Relaxed structures from a DFT study of the ligand transfer F* + AlCl(CH3)2 → CH3* + AlFCl(CH3), which hands CH3 to a top Zn atom (originally bonded to 4 F and 1 O; already with 1 CH3 in place of as many F; already 4.5 Å from its original site) on fluorinated wurtzite ZnO(10-10), with 11.9 F per nm²

They can include metastable forms and reference structures, such as a clean host or a free molecule. Learned potentials proposed many of the starting structures, and made any amorphous part.

A slab (CF31H3O48Zn64), relaxed in r2SCAN+rVV10 with the first 72 atoms held:
147
Lattice="12.232 0 0 -5.4269 10.9622 0 0 0 30" pbc="T T F"
F 7.604 2.604 6
F 3.189 5.344 6
F -1.225 8.085 6
F 6.592 10.825 6
F 5.708 0.108 6.566
F 1.293 2.848 6.566
F 9.11 5.589 6.566
F 4.696 8.329 6.566
Zn 0.763 1.065 7.164
Zn 8.58 3.806 7.164
Zn 4.166 6.546 7.164
Zn -0.249 9.287 7.164
Zn 6.806 1.475 7.353
Zn 2.391 4.216 7.353
Zn -2.023 6.957 7.353
Zn 5.794 9.697 7.353
O 2.419 0.333 7.753
O 10.237 3.073 7.753
O 5.822 5.814 7.753
O 1.407 8.554 7.753
F 8.484 0.379 7.923
F 4.069 3.119 7.923
F -0.345 5.86 7.923
F 7.472 8.6 7.923
O 11.643 0.29 8.563
Zn 10.093 1.431 8.645
O 7.228 3.031 8.563
Zn 5.678 4.171 8.645
O 2.813 5.771 8.563
Zn 1.264 6.912 8.645
O -1.601 8.512 8.563
Zn -3.151 9.652 8.645
Zn 3.641 1.34 8.679
Zn -0.774 4.081 8.679
Zn 7.043 6.822 8.679
Zn 2.629 9.562 8.679
F 5.519 0.695 8.988
F 1.105 3.436 8.988
F 8.922 6.176 8.988
F 4.507 8.917 8.988
Zn 12.2 0.006 10.413
Zn 7.785 2.747 10.413
Zn 3.371 5.487 10.413
Zn -1.044 8.228 10.413
O 9.46 1.704 10.505
O 5.045 4.444 10.505
O 0.63 7.185 10.505
O -3.784 9.925 10.505
O 3.331 1.725 10.573
O -1.083 4.466 10.573
O 6.734 7.206 10.573
O 2.319 9.947 10.573
Zn 6.114 0.017 10.766
Zn 1.699 2.757 10.766
Zn -2.716 5.498 10.766
Zn 5.102 8.238 10.766
Zn 9.171 0.023 11.44
Zn 10.832 2.724 11.447
Zn 4.756 2.763 11.44
Zn 0.342 5.504 11.44
Zn 6.417 5.465 11.447
Zn -4.073 8.244 11.44
Zn 2.002 8.205 11.447
Zn -2.412 10.946 11.447
O 0.27 1.677 11.48
O 6.446 1.766 11.519
O 8.087 4.417 11.48
O 2.031 4.507 11.519
O -2.384 7.247 11.519
O 3.673 7.158 11.48
O -0.742 9.898 11.48
O 5.433 9.988 11.519
O 2.467 0.289 13.329
O 8.638 0.379 13.297
O 10.3 3.035 13.312
O 4.236 3.143 13.3
O 5.9 5.819 13.329
O -0.181 5.855 13.341
O 1.464 8.53 13.307
O 7.659 8.59 13.318
Zn 0.805 1.351 13.356
Zn 6.976 1.415 13.372
Zn 8.634 4.081 13.352
Zn 2.559 4.17 13.386
Zn 4.202 6.829 13.354
Zn -1.869 6.878 13.401
Zn -0.23 9.531 13.353
Zn 5.991 9.626 13.367
Zn 3.904 1.381 14.01
Zn 2.878 9.602 14.049
Zn -0.502 4.102 14.085
Zn 7.362 6.838 14.084
O 5.541 0.341 14.191
O 4.536 8.589 14.218
O 11.679 0.338 14.322
Zn 9.999 1.361 14.347
O 1.155 3.089 14.256
O 7.244 3.101 14.306
O 2.848 5.833 14.349
O 8.975 5.778 14.333
O -1.588 8.551 14.348
Zn 5.569 4.146 14.372
Zn 1.162 6.871 14.416
Zn -3.25 9.599 14.43
F 3.318 1.89 15.818
F -1.249 4.305 15.896
F 6.749 7.543 15.853
F 2.219 10.197 15.856
Zn 5.726 0.02 16.095
Zn 4.906 8.252 16.102
Zn 0.078 0.098 16.182
O 9.355 1.647 16.152
Zn 1.469 2.755 16.17
Zn 7.779 2.783 16.15
O 5.089 4.486 16.207
Zn 3.488 5.619 16.21
O 0.744 7.422 16.195
Zn -0.942 8.277 16.226
Zn 9.332 5.342 16.25
O -3.828 9.895 16.273
F 6.168 1.79 16.856
F -2.56 7.184 16.871
F 5.234 10.05 16.91
O 0.172 1.763 17.043
F 2.481 4.128 17.075
O 3.693 7.272 17.086
O -0.834 9.949 17.098
O 8.034 4.347 17.229
Zn 2.072 8.265 17.202
Zn 10.741 2.559 17.376
Zn 4.376 2.968 17.425
Zn 8.983 0.22 17.451
Zn 8.042 8.316 17.462
Zn 6.306 5.2 17.624
Zn -2.481 10.698 17.674
F 3.401 1.517 18.283
F 7.003 6.898 18.266
F 2.587 9.78 18.297
F -1.797 4.146 18.414
F 9.418 1.656 18.721
F 5.262 4.039 18.778
F -3.428 9.445 18.829
Zn 8.662 3.848 19.151
H 6.941 3.104 20.804
C 7.677 3.907 20.794
H 7.153 4.856 20.903
H 8.366 3.78 21.629

A slab (AlC3ClF31H9O48Zn64), relaxed in r2SCAN+rVV10 with the first 72 atoms held:
157
Lattice="12.232 0 0 -5.4269 10.9622 0 0 0 30" pbc="T T F"
F 7.604 2.604 6
F 3.189 5.344 6
F -1.225 8.085 6
F 6.592 10.825 6
F 5.708 0.108 6.566
F 1.293 2.848 6.566
F 9.11 5.589 6.566
F 4.696 8.329 6.566
Zn 0.763 1.065 7.164
Zn 8.58 3.806 7.164
Zn 4.166 6.546 7.164
Zn -0.249 9.287 7.164
Zn 6.806 1.475 7.353
Zn 2.391 4.216 7.353
Zn -2.023 6.957 7.353
Zn 5.794 9.697 7.353
O 2.419 0.333 7.753
O 10.237 3.073 7.753
O 5.822 5.814 7.753
O 1.407 8.554 7.753
F 8.484 0.379 7.923
F 4.069 3.119 7.923
F -0.345 5.86 7.923
F 7.472 8.6 7.923
O 11.643 0.29 8.563
Zn 10.093 1.431 8.645
O 7.228 3.031 8.563
Zn 5.678 4.171 8.645
O 2.813 5.771 8.563
Zn 1.264 6.912 8.645
O -1.601 8.512 8.563
Zn -3.151 9.652 8.645
Zn 3.641 1.34 8.679
Zn -0.774 4.081 8.679
Zn 7.043 6.822 8.679
Zn 2.629 9.562 8.679
F 5.519 0.695 8.988
F 1.105 3.436 8.988
F 8.922 6.176 8.988
F 4.507 8.917 8.988
Zn 12.2 0.006 10.413
Zn 7.785 2.747 10.413
Zn 3.371 5.487 10.413
Zn -1.044 8.228 10.413
O 9.46 1.704 10.505
O 5.045 4.444 10.505
O 0.63 7.185 10.505
O -3.784 9.925 10.505
O 3.331 1.725 10.573
O -1.083 4.466 10.573
O 6.734 7.206 10.573
O 2.319 9.947 10.573
Zn 6.114 0.017 10.766
Zn 1.699 2.757 10.766
Zn -2.716 5.498 10.766
Zn 5.102 8.238 10.766
Zn 9.171 0.023 11.44
Zn 10.832 2.724 11.447
Zn 4.756 2.763 11.44
Zn 0.342 5.504 11.44
Zn 6.417 5.465 11.447
Zn -4.073 8.244 11.44
Zn 2.002 8.205 11.447
Zn -2.412 10.946 11.447
O 0.27 1.677 11.48
O 6.446 1.766 11.519
O 8.087 4.417 11.48
O 2.031 4.507 11.519
O -2.384 7.247 11.519
O 3.673 7.158 11.48
O -0.742 9.898 11.48
O 5.433 9.988 11.519
O 2.482 0.288 13.333
O 8.639 0.368 13.308
O 4.245 3.124 13.301
O 10.304 3.062 13.298
O 5.897 5.827 13.329
O -0.194 5.851 13.316
O 1.471 8.534 13.322
O 7.64 8.589 13.32
Zn 0.82 1.346 13.35
Zn 6.985 1.417 13.367
Zn 2.571 4.15 13.376
Zn 8.641 4.107 13.355
Zn 4.205 6.849 13.352
Zn -1.879 6.874 13.406
Zn -0.235 9.522 13.353
Zn 5.963 9.616 13.382
Zn 3.937 1.355 14.02
Zn -0.482 4.103 14.074
Zn 7.341 6.852 14.124
Zn 2.837 9.624 14.13
O 5.577 0.319 14.206
O 11.679 0.343 14.304
Zn 10.012 1.382 14.303
O 1.165 3.082 14.256
O 7.252 3.106 14.288
Zn 5.579 4.143 14.349
O 2.862 5.82 14.329
O -1.594 8.55 14.342
O 4.497 8.599 14.252
O 8.96 5.793 14.355
Zn 1.167 6.849 14.38
Zn -3.255 9.592 14.424
F 3.346 1.913 15.809
F -1.227 4.339 15.878
F 6.65 7.548 15.873
F 2.295 10.264 16.002
O 9.403 1.758 16.098
Zn 7.776 2.83 16.136
Zn 4.776 8.26 16.149
Zn 0.352 10.961 16.118
Zn 0.076 0.118 16.162
Zn 1.496 2.75 16.171
O 5.126 4.449 16.202
Zn 3.538 5.56 16.153
O 0.648 7.256 16.153
Zn -0.938 8.265 16.224
Zn 9.356 5.366 16.276
O -3.853 9.894 16.259
F 6.193 1.793 16.842
F -2.597 7.215 16.877
F 5.233 10.058 16.879
O 0.174 1.779 17.035
O -0.867 9.957 17.047
F 2.487 4.136 17.08
O 3.644 7.179 17.132
O 8.037 4.371 17.239
Zn 9.07 0.329 17.345
Zn 10.783 2.664 17.34
Zn 4.403 2.935 17.436
Zn 1.865 7.621 17.53
Zn 7.993 8.327 17.451
Zn 6.302 5.211 17.631
Zn -2.504 10.687 17.658
F 3.352 1.518 18.261
F 6.971 6.911 18.281
F -1.777 4.252 18.369
F 2.986 9.957 18.566
F 9.409 1.778 18.677
F 5.268 4.03 18.779
F -3.473 9.461 18.819
H 5.54 0.311 19.094
Zn 8.684 3.894 19.14
Cl 0.958 7.986 19.532
H 6.694 1.421 19.845
C 6.202 0.448 19.954
Al 2.06 9.962 20.102
H 5.556 0.525 20.833
H 6.78 3.787 20.796
C 7.834 4.053 20.856
H 7.919 5.079 21.217
H 3.919 8.72 21.343
H 8.336 3.39 21.561
C 3.256 9.559 21.569
H 3.888 10.419 21.811
H 2.71 9.302 22.481

A slab (AlC3ClF31H9O48Zn64), relaxed in r2SCAN+rVV10 with the first 72 atoms held:
157
Lattice="12.232 0 0 -5.4269 10.9622 0 0 0 30" pbc="T T F"
F 7.604 2.604 6
F 3.189 5.344 6
F -1.225 8.085 6
F 6.592 10.825 6
F 5.708 0.108 6.566
F 1.293 2.848 6.566
F 9.11 5.589 6.566
F 4.696 8.329 6.566
Zn 0.763 1.065 7.164
Zn 8.58 3.806 7.164
Zn 4.166 6.546 7.164
Zn -0.249 9.287 7.164
Zn 6.806 1.475 7.353
Zn 2.391 4.216 7.353
Zn -2.023 6.957 7.353
Zn 5.794 9.697 7.353
O 2.419 0.333 7.753
O 10.237 3.073 7.753
O 5.822 5.814 7.753
O 1.407 8.554 7.753
F 8.484 0.379 7.923
F 4.069 3.119 7.923
F -0.345 5.86 7.923
F 7.472 8.6 7.923
O 11.643 0.29 8.563
Zn 10.093 1.431 8.645
O 7.228 3.031 8.563
Zn 5.678 4.171 8.645
O 2.813 5.771 8.563
Zn 1.264 6.912 8.645
O -1.601 8.512 8.563
Zn -3.151 9.652 8.645
Zn 3.641 1.34 8.679
Zn -0.774 4.081 8.679
Zn 7.043 6.822 8.679
Zn 2.629 9.562 8.679
F 5.519 0.695 8.988
F 1.105 3.436 8.988
F 8.922 6.176 8.988
F 4.507 8.917 8.988
Zn 12.2 0.006 10.413
Zn 7.785 2.747 10.413
Zn 3.371 5.487 10.413
Zn -1.044 8.228 10.413
O 9.46 1.704 10.505
O 5.045 4.444 10.505
O 0.63 7.185 10.505
O -3.784 9.925 10.505
O 3.331 1.725 10.573
O -1.083 4.466 10.573
O 6.734 7.206 10.573
O 2.319 9.947 10.573
Zn 6.114 0.017 10.766
Zn 1.699 2.757 10.766
Zn -2.716 5.498 10.766
Zn 5.102 8.238 10.766
Zn 9.171 0.023 11.44
Zn 10.832 2.724 11.447
Zn 4.756 2.763 11.44
Zn 0.342 5.504 11.44
Zn 6.417 5.465 11.447
Zn -4.073 8.244 11.44
Zn 2.002 8.205 11.447
Zn -2.412 10.946 11.447
O 0.27 1.677 11.48
O 6.446 1.766 11.519
O 8.087 4.417 11.48
O 2.031 4.507 11.519
O -2.384 7.247 11.519
O 3.673 7.158 11.48
O -0.742 9.898 11.48
O 5.433 9.988 11.519
O 2.482 0.288 13.332
O 8.639 0.368 13.308
Zn 0.82 1.346 13.349
O 4.244 3.123 13.301
O 10.304 3.062 13.297
O 5.898 5.828 13.33
O -0.194 5.852 13.316
O 1.47 8.534 13.321
O 7.639 8.588 13.321
Zn 6.984 1.417 13.367
Zn 2.571 4.149 13.375
Zn 8.641 4.108 13.356
Zn 4.205 6.849 13.352
Zn -1.88 6.873 13.407
Zn -0.235 9.522 13.353
Zn 5.963 9.616 13.381
Zn 3.937 1.354 14.021
Zn -0.482 4.103 14.072
Zn 7.344 6.85 14.124
Zn 2.837 9.624 14.128
O 5.578 0.319 14.208
O 11.678 0.344 14.304
Zn 10.011 1.383 14.304
O 1.165 3.082 14.255
O 7.251 3.107 14.288
Zn 5.578 4.143 14.348
O 2.86 5.82 14.327
O -1.594 8.549 14.342
O 4.496 8.598 14.252
O 8.962 5.791 14.36
Zn 1.165 6.85 14.38
Zn -3.255 9.592 14.422
F 3.343 1.91 15.81
F -1.223 4.337 15.878
F 6.651 7.548 15.873
F 2.295 10.264 16.003
O 9.4 1.76 16.098
Zn 7.773 2.831 16.136
Zn 4.777 8.258 16.148
Zn 0.353 10.961 16.12
Zn 0.077 0.119 16.16
Zn 1.494 2.751 16.169
O 5.122 4.45 16.2
Zn 3.532 5.559 16.151
O 0.651 7.261 16.153
Zn -0.938 8.268 16.225
Zn 9.363 5.362 16.284
O -3.852 9.894 16.256
F 6.189 1.796 16.841
F -2.596 7.215 16.88
F 5.236 10.055 16.875
O 0.176 1.778 17.036
O -0.867 9.959 17.049
F 2.484 4.136 17.08
O 3.646 7.177 17.132
O 8.031 4.373 17.24
Zn 9.075 0.325 17.343
Zn 10.783 2.659 17.346
Zn 4.402 2.936 17.437
Zn 7.993 8.328 17.448
Zn 1.868 7.628 17.53
Zn 6.296 5.217 17.625
Zn -2.507 10.691 17.653
F 3.354 1.519 18.263
F 6.972 6.912 18.281
F -1.788 4.258 18.361
F 2.992 9.947 18.56
F 9.437 1.757 18.679
F 5.264 4.036 18.778
F -3.478 9.466 18.816
Zn 8.674 3.898 19.137
H 5.491 0.295 19.155
Cl 0.949 8.001 19.526
H 6.736 1.423 19.712
C 6.231 0.477 19.941
Al 2.066 9.97 20.094
H 6.764 3.864 20.783
H 5.673 0.649 20.866
C 7.843 3.979 20.865
H 8.067 4.934 21.341
H 3.906 8.708 21.341
H 8.244 3.175 21.484
C 3.253 9.556 21.565
H 3.897 10.408 21.806
H 2.703 9.307 22.476

A slab (AlC3ClF31H9O48Zn64), relaxed in r2SCAN+rVV10 with the first 72 atoms held:
157
Lattice="12.232 0 0 -5.4269 10.9622 0 0 0 30" pbc="T T F"
F 7.604 2.604 6
F 3.189 5.344 6
F -1.225 8.085 6
F 6.592 10.825 6
F 5.708 0.108 6.566
F 1.293 2.848 6.566
F 9.11 5.589 6.566
F 4.696 8.329 6.566
Zn 0.763 1.065 7.164
Zn 8.58 3.806 7.164
Zn 4.166 6.546 7.164
Zn -0.249 9.287 7.164
Zn 6.806 1.475 7.353
Zn 2.391 4.216 7.353
Zn -2.023 6.957 7.353
Zn 5.794 9.697 7.353
O 2.419 0.333 7.753
O 10.237 3.073 7.753
O 5.822 5.814 7.753
O 1.407 8.554 7.753
F 8.484 0.379 7.923
F 4.069 3.119 7.923
F -0.345 5.86 7.923
F 7.472 8.6 7.923
O 11.643 0.29 8.563
Zn 10.093 1.431 8.645
O 7.228 3.031 8.563
Zn 5.678 4.171 8.645
O 2.813 5.771 8.563
Zn 1.264 6.912 8.645
O -1.601 8.512 8.563
Zn -3.151 9.652 8.645
Zn 3.641 1.34 8.679
Zn -0.774 4.081 8.679
Zn 7.043 6.822 8.679
Zn 2.629 9.562 8.679
F 5.519 0.695 8.988
F 1.105 3.436 8.988
F 8.922 6.176 8.988
F 4.507 8.917 8.988
Zn 12.2 0.006 10.413
Zn 7.785 2.747 10.413
Zn 3.371 5.487 10.413
Zn -1.044 8.228 10.413
O 9.46 1.704 10.505
O 5.045 4.444 10.505
O 0.63 7.185 10.505
O -3.784 9.925 10.505
O 3.331 1.725 10.573
O -1.083 4.466 10.573
O 6.734 7.206 10.573
O 2.319 9.947 10.573
Zn 6.114 0.017 10.766
Zn 1.699 2.757 10.766
Zn -2.716 5.498 10.766
Zn 5.102 8.238 10.766
Zn 9.171 0.023 11.44
Zn 10.832 2.724 11.447
Zn 4.756 2.763 11.44
Zn 0.342 5.504 11.44
Zn 6.417 5.465 11.447
Zn -4.073 8.244 11.44
Zn 2.002 8.205 11.447
Zn -2.412 10.946 11.447
O 0.27 1.677 11.48
O 6.446 1.766 11.519
O 8.087 4.417 11.48
O 2.031 4.507 11.519
O -2.384 7.247 11.519
O 3.673 7.158 11.48
O -0.742 9.898 11.48
O 5.433 9.988 11.519
O 2.456 0.3 13.325
O 8.655 0.388 13.318
O 10.302 3.013 13.336
O 4.252 3.132 13.307
Zn 8.632 4.051 13.348
O -0.184 5.834 13.337
O 5.895 5.784 13.325
Zn 4.202 6.802 13.343
O 1.468 8.533 13.309
O 7.651 8.626 13.301
Zn 0.781 1.353 13.36
Zn 6.991 1.435 13.389
Zn 2.563 4.139 13.374
Zn -1.831 6.906 13.374
Zn -0.218 9.548 13.354
Zn 5.971 9.647 13.378
Zn 3.902 1.372 14.021
Zn 7.362 6.846 13.988
Zn 2.901 9.593 14.041
Zn -0.516 4.097 14.122
O 5.552 0.349 14.191
O 8.986 5.804 14.215
O 4.54 8.555 14.205
O 11.64 0.364 14.332
O 1.149 3.09 14.262
O 2.828 5.817 14.314
O -1.577 8.565 14.346
O 7.305 3.079 14.398
Zn 5.615 4.105 14.382
Zn 1.155 6.862 14.387
Zn -3.247 9.604 14.421
Zn 9.95 1.389 14.45
F 3.309 1.854 15.832
F 6.81 7.501 15.768
F 2.256 10.222 15.846
F -1.316 4.313 15.927
Zn 5.762 0.032 16.095
Zn 9.302 5.45 16.101
Zn 4.95 8.122 16.074
Zn 0.091 0.097 16.164
Zn 1.489 2.734 16.166
O 5.064 4.453 16.192
Zn 3.442 5.537 16.152
O 0.703 7.351 16.177
Zn -0.939 8.295 16.228
O 9.325 1.643 16.328
Zn 7.781 2.862 16.343
O -3.804 9.917 16.267
F 6.137 1.816 16.845
F 5.276 9.948 16.771
F -2.585 7.239 16.872
O 0.179 1.757 17.03
F 2.464 4.103 17.109
O 7.964 4.614 17.128
O 3.715 7.166 17.054
O -0.802 9.961 17.096
Zn 2.066 8.102 17.185
Zn 9.034 0.023 17.402
Zn 10.761 2.521 17.457
Zn 4.42 2.979 17.47
Zn 8.008 8.369 17.463
Zn 6.19 5.37 17.563
Zn -2.446 10.716 17.671
F 6.688 7.159 18.176
F 2.575 9.596 18.244
F 3.448 1.528 18.31
F -1.887 3.977 18.549
F 5.283 4.142 18.777
F -3.399 9.462 18.825
F 7.9 2.641 18.972
Zn 8.572 4.643 19.087
Cl 10.118 0.721 19.346
H 6.288 0.074 19.471
H 8.448 6.884 20.273
C 6.743 0.279 20.444
Al 8.154 1.609 20.371
C 8.159 5.862 20.521
H 7.091 5.853 20.742
H 1.652 10.283 20.846
H 5.944 0.642 21.099
H 8.706 5.55 21.41
H 9.746 3.202 21.622
C 8.888 2.578 21.883
H 8.146 3.225 22.36
H 9.229 1.872 22.646

A slab (C2F30H6O48Zn64), relaxed in r2SCAN+rVV10 with the first 72 atoms held:
150
Lattice="12.232 0 0 -5.4269 10.9622 0 0 0 30" pbc="T T F"
F 7.604 2.604 6
F 3.189 5.344 6
F -1.225 8.085 6
F 6.592 10.825 6
F 5.708 0.108 6.566
F 1.293 2.848 6.566
F 9.11 5.589 6.566
F 4.696 8.329 6.566
Zn 0.763 1.065 7.164
Zn 8.58 3.806 7.164
Zn 4.166 6.546 7.164
Zn -0.249 9.287 7.164
Zn 6.806 1.475 7.353
Zn 2.391 4.216 7.353
Zn -2.023 6.957 7.353
Zn 5.794 9.697 7.353
O 2.419 0.333 7.753
O 10.237 3.073 7.753
O 5.822 5.814 7.753
O 1.407 8.554 7.753
F 8.484 0.379 7.923
F 4.069 3.119 7.923
F -0.345 5.86 7.923
F 7.472 8.6 7.923
O 11.643 0.29 8.563
Zn 10.093 1.431 8.645
O 7.228 3.031 8.563
Zn 5.678 4.171 8.645
O 2.813 5.771 8.563
Zn 1.264 6.912 8.645
O -1.601 8.512 8.563
Zn -3.151 9.652 8.645
Zn 3.641 1.34 8.679
Zn -0.774 4.081 8.679
Zn 7.043 6.822 8.679
Zn 2.629 9.562 8.679
F 5.519 0.695 8.988
F 1.105 3.436 8.988
F 8.922 6.176 8.988
F 4.507 8.917 8.988
Zn 12.2 0.006 10.413
Zn 7.785 2.747 10.413
Zn 3.371 5.487 10.413
Zn -1.044 8.228 10.413
O 9.46 1.704 10.505
O 5.045 4.444 10.505
O 0.63 7.185 10.505
O -3.784 9.925 10.505
O 3.331 1.725 10.573
O -1.083 4.466 10.573
O 6.734 7.206 10.573
O 2.319 9.947 10.573
Zn 6.114 0.017 10.766
Zn 1.699 2.757 10.766
Zn -2.716 5.498 10.766
Zn 5.102 8.238 10.766
Zn 9.171 0.023 11.44
Zn 10.832 2.724 11.447
Zn 4.756 2.763 11.44
Zn 0.342 5.504 11.44
Zn 6.417 5.465 11.447
Zn -4.073 8.244 11.44
Zn 2.002 8.205 11.447
Zn -2.412 10.946 11.447
O 0.27 1.677 11.48
O 6.446 1.766 11.519
O 8.087 4.417 11.48
O 2.031 4.507 11.519
O -2.384 7.247 11.519
O 3.673 7.158 11.48
O -0.742 9.898 11.48
O 5.433 9.988 11.519
O 2.467 0.293 13.328
O 8.658 0.386 13.309
O 10.31 3.035 13.324
O 4.242 3.138 13.304
Zn 8.638 4.064 13.338
O 5.887 5.803 13.327
O -0.175 5.854 13.339
O 1.471 8.526 13.312
O 7.654 8.607 13.31
Zn 0.801 1.355 13.359
Zn 6.985 1.408 13.37
Zn 2.56 4.159 13.387
Zn 4.192 6.819 13.352
Zn -1.853 6.887 13.389
Zn -0.225 9.53 13.353
Zn 5.983 9.636 13.369
Zn 3.91 1.374 14.013
Zn 7.333 6.857 14.046
Zn 2.89 9.601 14.045
Zn -0.504 4.109 14.115
O 5.55 0.337 14.194
O 4.54 8.576 14.215
O 11.681 0.337 14.325
O 1.152 3.09 14.263
O 7.262 3.089 14.316
O 8.95 5.798 14.26
O -1.59 8.556 14.344
Zn 10.009 1.372 14.391
Zn 5.582 4.13 14.381
O 2.855 5.817 14.358
Zn 1.171 6.859 14.418
Zn -3.255 9.605 14.43
F 3.314 1.879 15.82
F 6.764 7.527 15.843
F -1.261 4.423 15.906
F 2.24 10.203 15.855
Zn 5.745 0.009 16.099
Zn 9.26 5.378 16.14
Zn 4.913 8.213 16.095
Zn 0.065 0.1 16.193
O 9.403 1.651 16.216
Zn 1.457 2.731 16.176
Zn 7.812 2.757 16.155
O 5.124 4.456 16.226
Zn 3.521 5.582 16.211
O 0.732 7.393 16.198
Zn -0.941 8.27 16.215
O -3.836 9.894 16.274
F 6.19 1.778 16.856
F -2.564 7.178 16.858
F 5.249 10.004 16.906
O 0.122 1.773 17.023
F 2.48 4.109 17.076
O 3.697 7.239 17.08
O -0.829 9.94 17.089
O 8.114 4.33 17.222
Zn 2.071 8.218 17.2
Zn 9.001 0.16 17.448
Zn 4.389 2.942 17.423
Zn 10.721 2.615 17.524
Zn 8.035 8.308 17.455
Zn 6.372 5.127 17.671
Zn -2.479 10.683 17.662
F 3.409 1.498 18.283
H -0.271 4.351 18.303
F 7.02 6.87 18.255
F 2.574 9.721 18.289
F 9.412 1.465 18.813
F 5.271 4.002 18.791
C -1.222 4.186 18.827
F -3.413 9.422 18.824
H -1.659 5.193 18.858
Zn 8.91 3.677 19.081
H -0.962 3.896 19.847
H 6.987 3.156 20.639
C 7.776 3.908 20.628
H 7.305 4.892 20.652
H 8.381 3.795 21.53
